Relaxed structures from a DFT study of an O vacancy near the interface of orthorhombic Hf0.5Zr0.5O2(100) on amorphous SiO2

They can include metastable forms and reference structures, such as a clean host or a free molecule. Learned potentials proposed many of the starting structures, and made any amorphous part.

A periodic cell (Hf50O347Si74Zr50, charge +1, net moment 1 μB), relaxed in HSE06:
521
Lattice="11.3553 11.343 0 -11.2586 11.343 0 0 0 25.8547" pbc="T T T"
O 0.687 12.496 0.006
O -1.548 19.313 0.024
O 2.934 5.978 0.127
O -1.577 7.96 0.058
O -0.024 10.185 0.148
O 2.944 17.33 0.147
O -0.044 21.573 0.075
O -6.328 7.635 0.236
O 5.035 7.598 0.167
O -4.015 8.842 0.238
O 7.322 8.857 0.22
O -4.495 12.397 0.189
O 6.805 12.371 0.229
O 0.419 6.787 0.292
O -1.913 13.194 0.298
O 9.371 13.239 0.294
O 0.417 18.12 0.32
O -8.845 10.909 0.378
O 2.541 10.876 0.429
O -6.314 15.468 0.388
O 4.934 15.456 0.432
Hf 3.615 9.153 0.89
Zr -2.185 4.128 0.958
Hf 1.131 4.964 0.95
Hf -7.737 9.275 1.035
Zr -8.842 13.151 0.966
Zr 2.495 13.169 0.998
Zr -2.127 15.461 0.963
Hf 1.165 16.313 0.96
Zr 0.031 19.916 1.234
Zr 4.67 5.807 1.307
Zr 0.013 8.515 1.3
Zr 6.786 10.643 1.347
Zr -4.474 10.671 1.289
Zr 4.693 17.176 1.304
Hf -3.087 7.384 1.392
Hf 10.504 11.934 1.436
Hf -5.324 14.112 1.361
Hf 5.97 14.119 1.381
Hf -3.033 18.74 1.384
Hf -0.782 11.905 1.469
O -2.517 10.751 1.759
O 8.771 10.777 1.772
O -7.009 12.977 1.794
O -0.385 3.761 1.869
O -4.716 6.19 1.87
O 1.925 8.609 1.927
O 4.297 12.95 1.864
O -0.333 15.048 1.857
O -4.655 17.56 1.879
O 1.915 19.817 1.885
O 2.012 3.397 2.45
O -6.007 10.101 2.404
O 5.109 10.193 2.422
O -3.568 14.671 2.442
O 7.735 14.678 2.444
O 0.917 1.092 2.46
O 1.05 12.354 2.525
O 2.058 14.737 2.465
O -2.422 5.61 2.591
O 3.145 5.586 2.615
O -1.455 7.929 2.59
O 4.196 7.873 2.591
O 3.218 16.929 2.64
O -2.366 16.954 2.591
O -1.414 19.296 2.574
O -7.152 7.912 2.655
O -0.316 10.21 2.749
O -0.243 21.574 2.704
O -4.779 12.368 2.757
O 6.556 12.366 2.774
O 0.688 6.312 2.904
O -3.849 8.721 2.933
O 7.39 8.83 2.87
O 0.734 17.544 2.931
O -8.299 10.781 3.046
O -5.977 15.442 2.973
O 5.336 15.4 3.016
O -1.506 1.652 3.103
O -1.437 12.968 3.115
Zr 0.257 2.853 3.623
Zr 2.444 7.358 3.609
Zr -6.669 11.867 3.622
Zr 0.299 14.204 3.635
Zr 2.465 18.687 3.616
Zr -4.254 5.127 3.663
Zr -2.088 9.688 3.74
Zr 9.252 9.73 3.727
Zr 4.743 11.957 3.729
Zr -4.197 16.474 3.658
Hf 5.616 8.618 3.95
Hf 3.424 4.095 4.009
Hf -1.013 6.319 4.031
Hf -5.672 8.609 3.965
Hf -10.054 10.894 3.991
Hf -3.305 13.168 4.03
Hf 8.031 13.183 4.031
Hf 3.471 15.446 4.03
Hf -0.964 17.662 4.026
Hf 1.156 10.912 4.075
O -0.94 4.272 4.529
O -5.471 6.556 4.473
O 5.847 6.574 4.465
O 1.29 8.834 4.522
O -3.19 11.128 4.546
O -7.733 13.362 4.472
O 3.558 13.38 4.495
O -0.902 15.604 4.527
O 1.303 20.153 4.504
O 8.111 11.14 4.554
O 0.516 1.296 5.033
O -6.236 10.362 5.033
O 5.057 10.358 5.029
O -1.699 19.459 5.049
O 2.763 5.837 5.094
O -1.725 8.109 5.071
O 0.534 12.651 5.071
O -3.958 14.919 5.055
O 7.353 14.914 5.068
O 2.801 17.18 5.116
O 1.689 3.568 5.23
O -2.83 5.841 5.226
O 3.941 8.101 5.234
O 1.726 14.912 5.244
O -2.783 17.182 5.221
O -7.357 8.099 5.263
O -0.565 10.396 5.302
O 6.214 12.65 5.338
O -5.051 12.654 5.347
O -0.547 21.737 5.275
O -4.316 8.848 5.646
O 6.976 8.85 5.631
O 0.202 6.556 5.709
O -8.826 11.113 5.717
O 2.507 11.128 5.672
O -6.559 15.635 5.696
O 4.743 15.637 5.717
O 0.23 17.897 5.717
O -2.085 13.392 5.76
O 9.239 13.397 5.756
Zr -2.194 4.105 6.311
Zr 4.578 6.361 6.273
Zr 0.08 8.631 6.295
Zr -4.454 10.908 6.297
Zr 6.865 10.895 6.303
Zr -8.945 13.161 6.287
Zr 2.356 13.176 6.309
Zr -2.151 15.443 6.308
Zr 4.622 17.709 6.289
Zr 0.122 19.991 6.273
Hf -3.19 7.447 6.602
Hf -7.66 9.7 6.617
Hf 3.645 9.702 6.618
Hf 10.421 11.995 6.619
Hf -3.142 18.792 6.588
Hf 1.368 5.152 6.656
Hf -0.911 12.005 6.654
Hf -5.402 14.243 6.665
Hf 5.904 14.255 6.68
Hf 1.406 16.502 6.663
O -4.882 6.266 7.114
O 1.925 8.603 7.138
O -4.835 17.609 7.104
O 1.967 19.934 7.133
O -0.358 4.016 7.176
O -2.633 10.863 7.19
O 8.677 10.87 7.184
O -7.124 13.118 7.192
O 4.18 13.126 7.2
O -0.317 15.351 7.179
O 0.831 1.158 7.594
O -1.415 7.974 7.646
O 5.401 10.262 7.647
O 0.879 12.491 7.607
O -1.37 19.323 7.635
O 3.145 5.691 7.673
O -5.901 10.257 7.652
O -3.634 14.802 7.716
O 7.676 14.805 7.722
O 3.19 17.03 7.687
O -2.534 5.713 7.845
O 4.272 8.008 7.849
O -0.28 10.237 7.845
O -2.49 17.06 7.839
O -0.227 21.585 7.827
O 1.989 3.422 7.936
O -7.039 8.006 7.866
O 2.032 14.763 7.942
O -4.741 12.529 7.986
O 6.569 12.531 7.977
O 0.761 6.306 8.328
O -3.789 8.597 8.315
O 7.514 8.611 8.296
O 0.805 17.642 8.338
O -1.53 1.789 8.416
O -8.235 10.849 8.369
O 3.066 10.856 8.352
O -1.485 13.13 8.425
O -6.015 15.335 8.41
O 5.294 15.334 8.418
Zr -4.363 5.246 8.921
Zr 2.507 7.453 8.881
Zr -2.087 9.756 8.9
Zr 9.226 9.76 8.887
Zr -4.318 16.585 8.912
Zr 2.55 18.798 8.883
Zr 0.183 2.905 8.954
Zr -6.514 12.004 8.966
Zr 4.795 12.009 8.966
Zr 0.231 14.252 8.964
Hf -10.083 10.844 9.149
Hf -1.091 6.438 9.185
Hf 1.223 10.842 9.158
Hf -1.049 17.784 9.181
Hf -5.603 8.729 9.292
Hf 5.704 8.729 9.285
Hf 3.429 4.053 9.354
Hf -3.33 13.293 9.361
Hf 7.986 13.294 9.355
Hf 3.474 15.404 9.359
O -5.599 6.637 9.683
O 5.708 6.639 9.675
O 1.22 8.79 9.654
O 1.263 20.136 9.65
O -0.984 4.379 9.828
O -0.937 15.724 9.83
O -2.998 11.305 9.976
O 8.308 11.305 9.969
O -7.716 13.335 9.997
O 3.588 13.336 9.997
O 0.645 1.24 10.099
O 0.688 12.583 10.108
O 2.737 5.848 10.244
O -1.697 8.176 10.232
O -6.134 10.493 10.244
O 5.169 10.493 10.236
O -1.654 19.523 10.222
O 2.782 17.195 10.253
O -2.886 5.996 10.401
O -0.587 10.399 10.373
O -3.95 15.075 10.405
O 7.357 15.075 10.408
O -2.841 17.339 10.395
O -0.54 21.745 10.361
O -7.409 8.226 10.542
O 3.897 8.224 10.533
O 1.614 3.563 10.628
O -5.057 12.822 10.634
O 6.247 12.822 10.626
O 1.659 14.91 10.629
O -4.271 8.988 10.93
O 7.031 8.987 10.922
O 0.018 6.578 11.008
O -6.587 15.678 11.042
O 4.717 15.678 11.044
O 0.058 17.923 11.009
O -2.143 2.238 11.139
O -9.039 10.869 11.114
O 2.274 10.87 11.114
O -2.095 13.581 11.143
Zr 4.457 6.43 11.44
Zr 0.132 8.687 11.45
Zr 4.504 17.776 11.448
Zr 0.179 20.033 11.445
Zr -2.263 4.303 11.498
Zr -9.083 12.914 11.517
Zr 2.225 12.916 11.52
Zr -2.215 15.646 11.496
Zr -4.565 10.989 11.687
Zr 6.739 10.99 11.68
Hf -1.273 11.778 11.675
Hf 10.03 11.776 11.666
Hf -3.07 7.585 11.836
Hf -3.023 18.929 11.828
Hf 1.232 5.284 11.854
Hf 1.275 16.633 11.858
O -4.922 6.415 12.148
O 6.384 6.415 12.143
Hf -5.355 14.414 12.114
Hf 5.954 14.416 12.113
O 1.825 8.264 12.281
Hf -7.957 9.532 12.317
Hf 3.352 9.528 12.319
O 1.869 19.61 12.279
O -0.442 4.012 12.517
O -0.397 15.354 12.525
O 0.27 1.505 12.593
O -2.854 11.153 12.597
O 8.45 11.151 12.589
O 0.321 12.849 12.602
O 3.009 5.837 12.824
O 3.052 17.185 12.828
O -1.412 8.21 12.881
O -0.344 10.354 12.95
O -1.367 19.554 12.873
O -0.299 21.697 12.939
O -2.527 5.833 12.989
O -7.797 12.344 12.965
O 3.51 12.351 12.968
O -2.481 17.179 12.981
O -6.138 10.417 13.079
O 5.168 10.421 13.076
O -5.184 12.636 13.135
O 6.124 12.638 13.13
O -6.688 7.772 13.174
O 4.619 7.775 13.165
O -3.809 15.189 13.22
O 7.499 15.188 13.223
O 1.886 3.289 13.277
O 1.938 14.638 13.276
Si 0.273 2.885 13.412
Si 0.326 14.23 13.421
O -4.017 8.323 13.519
O 7.288 8.326 13.51
Si -5.198 7.275 13.564
Si 6.109 7.277 13.557
O -6.739 14.776 13.563
O 4.574 14.782 13.565
O 0.807 5.868 13.77
Si -6.473 11.869 13.782
Si 4.836 11.873 13.781
O 0.851 17.215 13.774
Si -0.967 9.298 14.027
Si -0.924 20.644 14.018
Si -3.495 5.187 14.145
Si -3.446 16.532 14.138
O -8.599 9.88 14.176
O 2.712 9.877 14.179
Si 2.283 6.14 14.319
Si 2.327 17.488 14.322
Si 3.16 3.519 14.387
Si 3.212 14.87 14.386
O -4.817 6.06 14.606
O -4.767 17.406 14.602
O 0.316 8.739 14.813
O 0.358 20.087 14.808
O -0.296 2.669 14.857
O -0.22 14.01 14.873
O -2.092 9.605 15.144
O 9.205 9.607 15.13
O 2.896 4.902 15.167
O 2.542 7.457 15.187
Si 1.882 8.942 15.183
O 2.945 16.251 15.169
O 2.582 18.806 15.192
Si 1.924 20.291 15.181
O -6.507 12.018 15.406
O 4.803 12.025 15.405
O -2.622 5.004 15.485
O -8.396 13.706 15.48
O 2.914 13.713 15.479
O -2.566 16.346 15.473
O -10.914 11.633 15.98
O 0.419 11.634 16.016
Si -0.263 1.762 16.194
Si -0.198 13.105 16.211
Si -7.161 13.172 16.372
Si 4.147 13.178 16.372
O -1.728 18.7 16.441
O -1.778 7.355 16.461
O -6.201 14.484 16.535
O 5.11 14.487 16.543
Si -2.076 8.943 16.639
O -1.749 12.914 16.611
O 9.545 12.916 16.61
Si -2.037 20.285 16.624
Si -1.903 5.771 16.732
O 1.798 9.547 16.701
Si -1.848 17.116 16.717
O 1.834 20.905 16.695
O -0.512 5.009 17.055
O -0.46 16.352 17.051
Si 0.568 10.486 17.174
Si 0.594 21.84 17.15
O 0.536 2.633 17.293
O 0.588 13.976 17.32
O -3.768 14.397 17.332
O -3.501 9.139 17.437
O 7.8 9.136 17.425
O -0.836 9.676 17.403
O 7.537 14.396 17.358
O -0.802 21.022 17.39
Si -5.227 14.912 17.751
Si 6.077 14.911 17.768
O -7.586 12.732 17.878
O 3.712 12.737 17.874
Si -2.561 13.502 17.873
Si 8.749 13.5 17.884
Si -0.223 3.805 18.112
O -2.688 5.563 18.11
Si -0.181 15.154 18.121
O -5.173 16.49 18.133
O -2.638 16.917 18.093
O 6.132 16.487 18.156
O -10.46 11.333 18.506
O 0.894 11.291 18.544
O -1.564 3.09 18.709
O -3.165 12.276 18.714
O 8.157 12.271 18.728
O -1.529 14.441 18.705
Si -4.214 8.9 18.902
Si 7.089 8.901 18.891
Si -3.982 5.795 19.01
O -5.711 14.087 19.05
Si -3.933 17.14 18.989
O 5.583 14.082 19.061
O -5.827 9.051 19.189
O 5.476 9.061 19.169
O 0.68 4.309 19.324
O -3.994 7.365 19.305
O 7.303 7.364 19.294
Si -7.01 13.178 19.347
Si 4.279 13.177 19.348
O 0.708 15.665 19.34
O 1.305 6.868 19.684
O 1.351 18.218 19.691
O -3.496 9.936 19.912
O 7.807 9.931 19.908
Si 0.329 10.9 20.009
Si -2.792 11.38 19.999
Si 8.515 11.373 20.015
O 0.639 20.691 20.039
Si 0.379 22.264 19.982
O 0.552 9.321 20.09
O -1.22 11.219 20.103
O 10.085 11.2 20.142
O -6.554 11.868 20.146
O 4.726 11.86 20.141
O -3.859 5.033 20.422
Si 1.169 5.407 20.366
O -8.202 8.696 20.42
O 3.099 8.704 20.396
O -7.965 13.985 20.395
O 3.324 13.98 20.4
O -3.798 16.363 20.391
Si 1.217 16.759 20.377
Si 1.572 8.198 20.569
Si -6.598 8.777 20.611
Si 4.704 8.783 20.588
Si 1.617 19.555 20.565
O 2.625 5.064 20.94
O 2.678 16.409 20.936
O -10.242 11.733 21.151
O 1.033 11.689 21.213
O -6.178 15.675 21.243
O 5.22 7.431 21.321
O -3.249 12.178 21.301
O 8.049 12.172 21.314
O 5.12 15.656 21.261
Si 3.567 3.876 21.442
O -6.089 7.43 21.356
Si 3.602 15.212 21.449
O 0.173 5.508 21.646
O -6.234 9.922 21.7
O 5.067 9.918 21.689
Si -6.563 11.49 21.724
Si 4.732 11.486 21.719
Si -4.658 15.921 21.679
Si 6.634 15.924 21.706
O 0.237 16.859 21.667
O 1.122 7.897 22.101
O 1.116 19.279 22.087
O -4.016 14.566 22.25
O 7.288 14.567 22.265
O -7.982 11.744 22.397
O 3.32 11.73 22.409
Si -4.004 12.974 22.444
O 5.793 12.381 22.543
Si 7.29 12.974 22.452
Si 1.747 11.923 22.625
Si -9.557 11.955 22.579
O -5.497 12.376 22.554
O -4.786 5.744 22.835
Si 0.476 6.587 22.82
Si 5.517 6.991 22.849
O -4.702 17.095 22.797
Si 0.511 17.961 22.827
Si -5.815 6.996 22.892
O 3.358 3.63 23.036
O 3.376 14.967 23.041
O 1.387 2.085 23.175
O 1.431 13.394 23.223
O 4.146 6.621 23.606
O -0.862 6.767 23.699
O 6.225 8.194 23.7
O -10.068 10.882 23.693
O 4.169 17.995 23.656
O -0.839 18.101 23.697
O 1.649 6.128 23.823
O -5.112 8.194 23.75
O 1.281 10.851 23.762
O -3.159 12.724 23.807
O 8.11 12.717 23.827
O 1.682 17.558 23.849
Si 2.498 2.815 24.143
Si 2.544 14.15 24.166
Si 2.875 6.853 24.598
Si 2.902 18.267 24.654
O -7.956 13.06 24.991
O 3.375 13.071 25.022
O 2.719 8.393 25.078
Si 5.968 8.647 25.205
Si -5.401 8.661 25.248
O 2.757 19.795 25.157
Si -1.075 6.443 25.286
Si 1.205 11.032 25.348
Si -10.16 11.07 25.278
Si -3.293 13.222 25.308
Si 7.973 13.22 25.327
Si -1.041 17.778 25.285
O 1.868 3.557 25.505
O 1.91 14.894 25.52
O -0.598 4.808 25.555
O -6.072 10.084 25.639
O 5.264 10.052 25.621
O -0.559 16.137 25.552
O -3.773 14.727 25.666
O 7.479 14.722 25.682
O 0.59 1.191 25.794
O -2.642 5.89 25.82
O -2.597 17.237 25.836
